Relaxed structures from a DFT study of Ge on Si's site next to interstitial Si in Si (Fd-3m)

They can include metastable forms, forms that only their symmetry keeps from distorting, and reference structures, such as a clean host or a free molecule. Many lattices were held, and may come from another functional. Learned potentials proposed many of the starting structures, and made any amorphous part.

A supercell with the defect (1 Ge and 64 Si atoms), relaxed in r2SCAN:
65
Lattice="10.8884 0 0 0 0 10.8885 0 -10.8885 0" pbc="T T T"
Ge 0.183 -1.357 0.229
Si 6.099 -10.193 0.683
Si 3.414 -7.48 0.685
Si 8.842 -7.468 0.686
Si 0.701 -4.787 0.664
Si 6.13 -4.753 0.657
Si 3.396 -2.03 0.702
Si 8.722 -2.09 0.771
Si 0.785 -10.065 0.852
Si 2.051 -6.128 2.041
Si 7.495 -6.091 2.032
Si 4.776 -3.398 2.027
Si 10.27 -3.394 2.04
Si 4.771 -8.826 2.054
Si 10.18 -8.8 2.085
Si 2.132 -0.628 2.133
Si 7.453 -0.623 2.068
Si 8.846 -10.199 3.427
Si 0.688 -7.482 3.414
Si 6.142 -7.461 3.392
Si 3.413 -4.758 3.397
Si 8.865 -4.752 3.399
Si 6.121 -2.051 3.407
Si 0.718 -2.027 3.428
Si 3.465 -10.183 3.478
Si 10.213 -6.14 4.748
Si 2.049 -8.84 4.783
Si 7.476 -8.834 4.762
Si 4.769 -6.12 4.76
Si 2.051 -3.414 4.772
Si 7.497 -3.398 4.754
Si 4.763 -0.694 4.783
Si 10.209 -0.69 4.769
Si 0.671 -10.212 6.125
Si 6.074 -10.196 6.091
Si 3.403 -7.478 6.132
Si 8.845 -7.488 6.119
Si 0.685 -4.815 6.094
Si 6.128 -4.758 6.118
Si 3.387 -2.057 6.142
Si 8.829 -2.035 6.13
Si 10.198 -3.456 7.418
Si 7.43 -0.644 7.428
Si 4.749 -8.848 7.484
Si 10.215 -8.846 7.479
Si 2.046 -6.133 7.486
Si 7.483 -6.135 7.476
Si 4.757 -3.412 7.48
Si 2.028 -0.672 7.493
Si 8.727 -10.119 8.787
Si 0.684 -7.497 8.847
Si 6.119 -7.491 8.845
Si 3.427 -4.803 8.849
Si 8.864 -4.796 8.823
Si 0.721 -2.174 8.758
Si 6.101 -2.027 8.813
Si 3.399 -10.22 8.859
Si 9.346 -1.362 9.386
Si 7.485 -3.401 10.132
Si 2.06 -8.837 10.202
Si 7.46 -8.815 10.235
Si 4.781 -6.139 10.203
Si 10.219 -6.14 10.2
Si 2.085 -3.432 10.208
Si 4.76 -0.689 10.211

A supercell with the defect (1 Ge and 64 Si atoms), relaxed in HSE06:
65
Lattice="10.8884 0 0 0 0 10.8885 0 -10.8885 0" pbc="T T T"
Ge 0.191 -1.368 0.225
Si 6.099 -10.193 0.683
Si 3.412 -7.481 0.685
Si 8.842 -7.466 0.686
Si 0.699 -4.783 0.665
Si 6.125 -4.755 0.66
Si 3.393 -2.025 0.703
Si 8.72 -2.098 0.774
Si 0.783 -10.067 0.851
Si 2.051 -6.126 2.041
Si 7.494 -6.089 2.032
Si 4.773 -3.395 2.027
Si 10.266 -3.399 2.046
Si 4.771 -8.825 2.054
Si 10.18 -8.798 2.084
Si 2.135 -0.621 2.136
Si 7.455 -0.623 2.067
Si 8.846 -10.198 3.427
Si 0.688 -7.482 3.414
Si 6.141 -7.459 3.392
Si 3.411 -4.756 3.398
Si 8.864 -4.755 3.404
Si 6.122 -2.05 3.406
Si 0.716 -2.024 3.423
Si 3.467 -10.179 3.482
Si 2.049 -8.837 4.784
Si 7.476 -8.833 4.761
Si 4.768 -6.118 4.76
Si 10.211 -6.144 4.75
Si 2.049 -3.411 4.77
Si 7.497 -3.396 4.755
Si 4.764 -0.695 4.781
Si 10.209 -0.688 4.768
Si 0.671 -10.211 6.125
Si 6.069 -10.191 6.087
Si 3.402 -7.475 6.133
Si 8.845 -7.492 6.123
Si 0.683 -4.814 6.093
Si 6.129 -4.757 6.118
Si 3.389 -2.057 6.14
Si 8.826 -2.03 6.134
Si 10.196 -3.455 7.417
Si 7.425 -0.634 7.424
Si 4.748 -8.844 7.484
Si 10.213 -8.849 7.482
Si 2.045 -6.13 7.486
Si 7.485 -6.133 7.477
Si 4.759 -3.41 7.481
Si 2.033 -0.668 7.488
Si 0.734 -2.181 8.747
Si 8.732 -10.13 8.791
Si 0.683 -7.497 8.846
Si 6.122 -7.493 8.845
Si 3.431 -4.805 8.849
Si 8.864 -4.791 8.827
Si 6.106 -2.024 8.814
Si 3.4 -10.217 8.86
Si 9.345 -1.385 9.375
Si 7.477 -3.407 10.137
Si 2.059 -8.836 10.204
Si 7.463 -8.818 10.234
Si 4.782 -6.142 10.205
Si 10.22 -6.138 10.2
Si 2.09 -3.434 10.209
Si 4.761 -0.688 10.21

A supercell with the defect (1 Ge and 64 Si atoms), relaxed in PBEsol:
65
Lattice="10.8884 0 0 0 0 10.8885 0 -10.8885 0" pbc="T T T"
Ge 0.187 -1.394 0.234
Si 6.093 -10.191 0.685
Si 3.412 -7.477 0.686
Si 8.839 -7.461 0.69
Si 0.7 -4.787 0.662
Si 6.133 -4.742 0.654
Si 3.386 -2.023 0.703
Si 0.762 -10.07 0.826
Si 8.721 -2.073 0.786
Si 2.049 -6.125 2.042
Si 7.493 -6.08 2.032
Si 4.772 -3.391 2.022
Si 10.268 -3.398 2.042
Si 4.768 -8.822 2.054
Si 10.175 -8.798 2.082
Si 2.124 -0.614 2.125
Si 7.445 -0.612 2.081
Si 8.848 -10.197 3.434
Si 0.69 -7.486 3.412
Si 6.143 -7.456 3.389
Si 3.414 -4.754 3.395
Si 8.868 -4.753 3.405
Si 6.12 -2.055 3.409
Si 0.719 -2.024 3.419
Si 3.465 -10.179 3.48
Si 2.05 -8.837 4.787
Si 7.478 -8.828 4.762
Si 4.77 -6.117 4.757
Si 10.212 -6.149 4.751
Si 2.052 -3.409 4.767
Si 7.501 -3.395 4.757
Si 4.759 -0.7 4.783
Si 10.211 -0.694 4.769
Si 0.671 -10.213 6.124
Si 6.066 -10.187 6.082
Si 3.403 -7.47 6.131
Si 8.844 -7.491 6.128
Si 0.686 -4.813 6.09
Si 6.129 -4.757 6.117
Si 3.384 -2.058 6.145
Si 8.825 -2.028 6.139
Si 10.198 -3.454 7.417
Si 7.429 -0.625 7.426
Si 10.214 -8.854 7.486
Si 4.747 -8.842 7.482
Si 2.047 -6.127 7.485
Si 7.484 -6.133 7.478
Si 4.759 -3.409 7.479
Si 2.03 -0.667 7.494
Si 8.746 -10.138 8.815
Si 0.688 -7.498 8.842
Si 6.126 -7.497 8.845
Si 8.871 -4.799 8.823
Si 0.732 -2.176 8.762
Si 6.108 -2.021 8.807
Si 3.406 -10.22 8.859
Si 3.437 -4.809 8.85
Si 9.299 -1.435 9.356
Si 7.494 -3.393 10.126
Si 2.063 -8.836 10.198
Si 7.464 -8.818 10.242
Si 4.791 -6.144 10.206
Si 10.223 -6.145 10.198
Si 2.096 -3.44 10.209
Si 4.763 -0.693 10.211

A supercell with the defect (1 Ge and 64 Si atoms), relaxed in RPBE:
65
Lattice="10.8884 0 0 0 0 10.8885 0 -10.8885 0" pbc="T T T"
Ge 0.196 -1.388 0.233
Si 6.096 -10.192 0.684
Si 3.412 -7.478 0.686
Si 8.84 -7.462 0.688
Si 0.699 -4.785 0.663
Si 6.13 -4.748 0.657
Si 3.389 -2.024 0.703
Si 0.769 -10.061 0.832
Si 8.72 -2.085 0.78
Si 2.049 -6.126 2.042
Si 7.493 -6.084 2.033
Si 4.772 -3.393 2.025
Si 10.265 -3.401 2.046
Si 4.77 -8.823 2.054
Si 10.176 -8.797 2.084
Si 2.128 -0.614 2.128
Si 7.448 -0.618 2.075
Si 8.847 -10.198 3.43
Si 0.689 -7.483 3.413
Si 6.142 -7.457 3.391
Si 3.413 -4.755 3.396
Si 8.864 -4.755 3.406
Si 6.12 -2.052 3.408
Si 0.718 -2.023 3.419
Si 3.466 -10.176 3.482
Si 2.048 -8.836 4.787
Si 7.477 -8.831 4.761
Si 4.769 -6.117 4.759
Si 10.211 -6.146 4.753
Si 2.05 -3.41 4.768
Si 7.497 -3.396 4.756
Si 4.761 -0.698 4.783
Si 10.21 -0.692 4.769
Si 0.671 -10.211 6.124
Si 6.069 -10.188 6.086
Si 3.403 -7.471 6.132
Si 8.845 -7.493 6.126
Si 0.685 -4.812 6.091
Si 6.129 -4.758 6.118
Si 3.386 -2.058 6.142
Si 8.825 -2.029 6.135
Si 10.195 -3.454 7.417
Si 7.431 -0.629 7.428
Si 10.214 -8.853 7.486
Si 4.748 -8.843 7.484
Si 2.046 -6.127 7.485
Si 7.484 -6.135 7.477
Si 4.758 -3.41 7.48
Si 2.033 -0.666 7.49
Si 8.747 -10.136 8.811
Si 0.686 -7.495 8.842
Si 6.126 -7.496 8.846
Si 3.435 -4.807 8.85
Si 8.867 -4.797 8.824
Si 0.733 -2.175 8.752
Si 6.107 -2.022 8.809
Si 3.404 -10.218 8.859
Si 9.308 -1.429 9.355
Si 7.486 -3.4 10.13
Si 2.062 -8.833 10.198
Si 7.465 -8.82 10.24
Si 4.788 -6.144 10.207
Si 10.222 -6.141 10.2
Si 2.093 -3.436 10.207
Si 4.762 -0.691 10.211
